Relaxed surfaces of AcNO4 (P-62c)

Miller indices refer to the conventional cell with roughly a = 7.1 Å, c = 11.1 Å. A slab's termination, or an adsorbate's site, needn't be the most stable one. Unless it was free, the lattice is the bulk crystal's, which may come from another functional.

A (10-12) slab (18 Ac, 18 N and 72 O atoms), relaxed in r2SCAN with the first 44 atoms held:
108
Lattice="7.2158 0 0 0 16.8298 0 0 0 28.8503" pbc="T T F"
O 1.043 10.416 12.085
O 5.074 1.819 12.249
O 0 7.548 12.333
Ac 2.417 7.548 12.333
O 3.608 15.963 12.333
Ac 6.025 15.963 12.333
O 5.074 13.278 12.416
O 1.043 4.681 12.58
O 3.197 2.53 13.064
N 4.45 2.539 13.056
N 1.35 10.737 13.252
O 1.099 0.478 13.458
O 3.608 5.84 13.548
O 5.661 10.455 13.506
Ac 6.007 5.994 13.734
O 1.043 11.864 13.691
Ac 2.4 14.409 13.734
O 4.707 8.53 13.786
O 5.074 3.268 13.855
O 0 14.578 13.907
O 1.966 9.926 13.983
N 5.024 9.653 14.229
N 1.416 0.803 14.622
O 5.574 0.53 14.867
O 3.608 12.708 14.943
O 1.466 7.189 14.995
O 1.099 1.927 15.065
Ac 2.4 4.462 15.116
Ac 6.007 12.877 15.116
O 4.651 15.422 15.159
O 2.053 0.001 15.344
O 0 4.617 15.302
O 4.707 9.978 15.392
N 4.958 16.55 15.598
N 0.842 7.917 15.795
O 6.804 7.926 15.787
O 4.651 5.775 16.27
O 1.466 14.008 16.434
O 3.608 2.908 16.518
Ac 6.025 2.908 16.518
O 0 11.323 16.518
Ac 2.417 11.323 16.518
O 1.466 8.637 16.602
O 4.651 0.041 16.765
O 2.971 6.565 6.979
O 3.003 8.563 7.833
N 2.713 7.349 7.918
O 5.248 15.251 7.884
O 0.366 3.143 8.183
Ac 2.346 4.078 8.366
O 2.163 6.892 8.956
N 5.181 15.518 9.063
O 4.969 5.097 9.213
O 3.54 2.414 9.434
O 2.117 15.152 9.406
O 4.727 16.682 9.435
O 0.362 9.658 9.504
Ac 2.332 10.578 9.548
O 1.391 13.122 9.541
Ac 6.025 2.217 9.607
N 1.54 14.25 10.044
O 5.535 14.726 9.965
N 5.168 5.457 10.382
O 0.079 0.547 10.732
Ac 2.457 0.612 10.83
O 2.207 5.16 10.834
O 4.839 6.604 10.767
O 5.079 11.799 10.825
O 1.156 3.277 10.942
Ac 5.998 9.138 11.035
O 3.521 9.19 10.975
O 5.709 4.659 11.199
O 1.11 14.483 11.211
N 1.464 4.362 11.465
O 3.204 12.508 11.644
N 4.462 12.524 11.624
N 0.816 14.709 17.231
O 6.781 14.728 17.189
N 5.013 6.022 17.455
O 2.013 5.889 17.6
O 4.668 12.677 17.658
O 0.077 1.254 17.81
Ac 5.975 9.756 17.843
Ac 2.446 1.428 17.977
O 4.739 7.143 17.956
O 5.623 5.169 18.109
O 3.531 9.87 18.083
O 1.418 15.404 18.077
O 1.212 3.944 18.158
N 1.581 5.092 18.496
N 5.066 12.883 18.843
O 4.939 2.316 19.081
Ac 2.37 8.24 19.247
O 0.289 8.839 19.246
Ac 6.033 16.668 19.27
O 5.694 12.006 19.45
O 4.814 13.985 19.384
O 2.132 12.326 19.515
O 3.548 16.693 19.559
O 1.54 5.472 19.669
N 4.415 2.371 20.262
O 3.26 2.806 20.361
N 2.425 11.752 20.619
Ac 2.384 15.01 20.559
O 2.431 10.524 20.725
O 0.391 15.88 20.74
O 5.068 1.923 21.204
O 2.703 12.474 21.604

A (10-10) slab (12 Ac, 12 N and 48 O atoms), relaxed in r2SCAN:
72
Lattice="7.2158 0 0 0 11.2712 0 0 0 26.639" pbc="T T F"
O 2.95 8.453 7.717
O 4.576 1.732 7.782
O 4.576 3.904 7.782
N 4.218 8.453 7.893
O 4.812 7.366 7.972
O 4.812 9.541 7.972
Ac 2.42 0.035 8.224
Ac 2.42 5.6 8.224
O 0.254 0.233 8.325
N 4.892 2.818 8.312
O 0.254 5.403 8.325
O 2.114 2.818 8.909
O 5.536 2.818 9.394
N 1.474 2.818 9.993
O 1.201 7.374 10.019
O 1.201 9.533 10.019
Ac 6.06 5.637 10.126
Ac 6.06 11.27 10.126
O 3.574 5.638 10.199
O 3.574 11.269 10.199
O 1.158 1.74 10.528
O 1.158 3.896 10.528
N 1.496 8.453 10.568
O 5.558 8.453 10.789
O 2.084 8.453 11.677
N 4.972 8.453 11.9
O 5.096 1.735 12.19
N 4.473 2.818 12.216
O 5.096 3.9 12.19
O 3.222 2.818 12.27
Ac 2.397 5.639 12.334
O 0.01 5.88 12.251
O 0.01 11.027 12.251
Ac 2.397 11.268 12.334
O 4.679 7.372 12.451
O 4.679 9.535 12.451
O 1.071 1.737 14.188
O 1.071 3.899 14.188
Ac 6.004 0.003 14.305
Ac 6.004 5.632 14.305
O 3.617 0.244 14.388
O 3.617 5.391 14.388
O 1.488 7.371 14.449
N 0.865 8.453 14.423
O 6.829 8.453 14.369
O 1.488 9.536 14.449
N 1.365 2.818 14.739
O 5.692 2.818 14.962
O 1.95 2.818 15.85
N 5.104 2.818 16.071
O 4.766 7.375 16.111
O 4.766 9.532 16.111
O 7.182 0.002 16.44
O 7.182 5.633 16.44
Ac 2.452 0.002 16.513
Ac 2.452 5.634 16.513
O 4.809 1.738 16.62
O 4.809 3.897 16.62
N 5.082 8.453 16.646
O 1.929 8.453 17.245
O 5.722 8.453 17.73
O 3.862 5.868 18.314
N 1.284 8.453 18.327
O 3.862 11.038 18.314
Ac 6.028 5.671 18.415
Ac 6.028 11.236 18.415
O 1.204 1.73 18.667
N 0.611 2.818 18.746
O 1.204 3.906 18.667
O 6.558 2.818 18.922
O 0.968 7.367 18.857
O 0.968 9.54 18.857

A (10-12) slab (30 Ac, 30 N and 120 O atoms), relaxed in r2SCAN with the first 72 atoms held:
180
Lattice="7.2158 0 0 0 16.8298 0 0 0 37.2205" pbc="T T F"
N 1.416 0.803 14.622
O 5.574 0.53 14.867
O 3.608 12.708 14.943
O 1.466 7.189 14.995
O 1.099 1.927 15.065
Ac 2.4 4.462 15.116
Ac 6.007 12.877 15.116
O 4.651 15.422 15.159
O 2.053 0.001 15.344
O 0 4.617 15.302
O 4.707 9.978 15.392
N 4.958 16.55 15.598
N 0.842 7.917 15.795
O 6.804 7.926 15.787
O 4.651 5.775 16.27
O 1.466 14.008 16.434
O 3.608 2.908 16.518
Ac 6.025 2.908 16.518
O 0 11.323 16.518
Ac 2.417 11.323 16.518
O 1.466 8.637 16.602
O 4.651 0.041 16.765
N 0.842 14.729 17.241
O 6.804 14.72 17.249
N 4.958 6.096 17.437
O 4.707 12.667 17.643
O 0 1.199 17.733
O 2.053 5.814 17.691
Ac 2.4 1.354 17.919
O 4.651 7.224 17.876
Ac 6.007 9.768 17.919
O 1.099 3.889 17.971
O 1.466 15.457 18.04
O 3.608 9.938 18.092
O 5.574 5.285 18.168
N 1.416 5.013 18.414
N 5.024 12.992 18.807
O 0 8.067 19.128
O 1.966 12.72 19.052
O 5.074 2.548 19.18
O 4.707 14.116 19.25
Ac 2.4 8.236 19.301
O 1.043 10.781 19.344
Ac 6.007 16.651 19.301
O 5.661 12.19 19.53
O 3.608 16.806 19.487
O 1.099 5.338 19.577
N 1.35 11.909 19.783
O 3.197 3.285 19.972
N 4.45 3.276 19.98
O 1.043 1.134 20.455
O 5.074 9.368 20.619
O 3.608 6.682 20.703
Ac 6.025 6.682 20.703
O 0 15.097 20.703
Ac 2.417 15.097 20.703
O 5.074 3.996 20.787
O 1.043 12.23 20.95
O 3.197 10.079 21.434
N 4.45 10.088 21.426
N 1.35 1.455 21.622
O 1.099 8.026 21.829
O 5.661 1.174 21.876
O 3.608 13.388 21.918
O 1.043 2.583 22.061
Ac 2.4 5.128 22.104
Ac 6.007 13.543 22.104
O 5.074 10.816 22.225
O 4.707 16.078 22.156
O 0 5.297 22.277
O 1.966 0.645 22.353
N 5.024 0.372 22.599
O 2.936 6.554 7.042
O 5.194 15.274 7.819
O 3.01 8.55 7.888
N 2.737 7.339 7.995
O 0.361 3.189 8.235
Ac 2.342 4.109 8.416
N 5.142 15.515 9.004
O 2.256 6.874 9.068
O 4.98 5.077 9.223
O 2.142 15.169 9.384
O 4.713 16.676 9.408
O 3.525 2.433 9.47
O 0.405 9.597 9.54
O 1.425 13.134 9.489
Ac 6.018 2.205 9.611
Ac 2.351 10.581 9.575
O 5.493 14.695 9.885
N 1.568 14.256 10.004
N 5.189 5.447 10.39
O 0.083 0.506 10.685
O 5.059 11.754 10.722
Ac 2.465 0.622 10.842
O 4.85 6.592 10.77
O 1.979 5.094 10.896
O 3.555 9.184 10.963
O 1.063 3.153 11.127
Ac 6.023 9.131 11.075
O 5.743 4.658 11.204
O 1.13 14.471 11.176
N 1.338 4.266 11.597
O 3.255 12.533 11.627
N 4.511 12.489 11.564
O 1.077 10.438 12.094
O 5.043 1.833 12.184
Ac 2.412 7.504 12.25
Ac 6.06 15.894 12.244
O 0.027 7.506 12.338
O 3.633 15.977 12.328
O 5.196 13.182 12.35
O 0.981 4.582 12.743
N 4.45 2.547 13.025
O 3.2 2.554 13.053
N 1.393 10.739 13.269
O 1.107 0.481 13.456
O 3.602 5.84 13.512
O 5.683 10.479 13.53
O 1.075 11.846 13.738
Ac 2.407 14.407 13.693
O 5.105 3.244 13.826
Ac 6 5.985 13.764
O 4.699 8.561 13.754
O 0.007 14.556 13.882
O 2.022 9.913 13.97
N 5.025 9.671 14.233
N 1.4 8.344 23.002
O 3.606 3.419 23.316
O 5.595 8.068 23.251
O 1.459 14.719 23.311
O 1.079 9.463 23.447
Ac 6.004 3.601 23.483
O 4.634 6.147 23.542
Ac 2.406 12.027 23.501
O 2.027 7.535 23.728
O 7.212 12.159 23.69
O 4.694 0.704 23.757
N 4.967 7.27 23.979
N 0.857 15.443 24.126
O 6.817 15.451 24.143
O 4.645 13.403 24.66
O 1.425 4.631 24.771
O 3.614 10.43 24.83
Ac 2.426 2.033 24.89
O 0.027 2.058 24.896
O 1.496 16.159 24.921
Ac 6.034 10.5 24.955
O 4.672 7.593 25.151
N 0.838 5.381 25.578
O 6.805 5.46 25.565
N 5.003 13.618 25.85
O 4.681 3.399 26.02
O 2.039 13.441 25.988
Ac 5.983 0.481 26.19
O 0.089 8.806 26.206
Ac 2.455 8.965 26.327
O 1.503 6.053 26.393
O 4.75 14.733 26.372
O 3.541 0.595 26.468
O 1.227 11.496 26.531
O 5.591 12.742 26.497
N 1.592 12.645 26.877
N 5.079 3.604 27.206
O 4.913 9.88 27.446
Ac 6.029 7.385 27.64
Ac 2.382 15.803 27.628
O 0.304 16.404 27.591
O 4.825 4.707 27.747
O 5.705 2.727 27.813
O 2.151 3.032 27.908
O 3.543 7.411 27.92
O 1.531 13.024 28.048
N 4.405 9.914 28.637
O 3.252 10.342 28.758
Ac 2.392 5.709 28.911
N 2.445 2.464 29.014
O 2.449 1.237 29.128
O 0.389 6.557 29.078
O 5.076 9.455 29.562
O 2.725 3.192 29.995
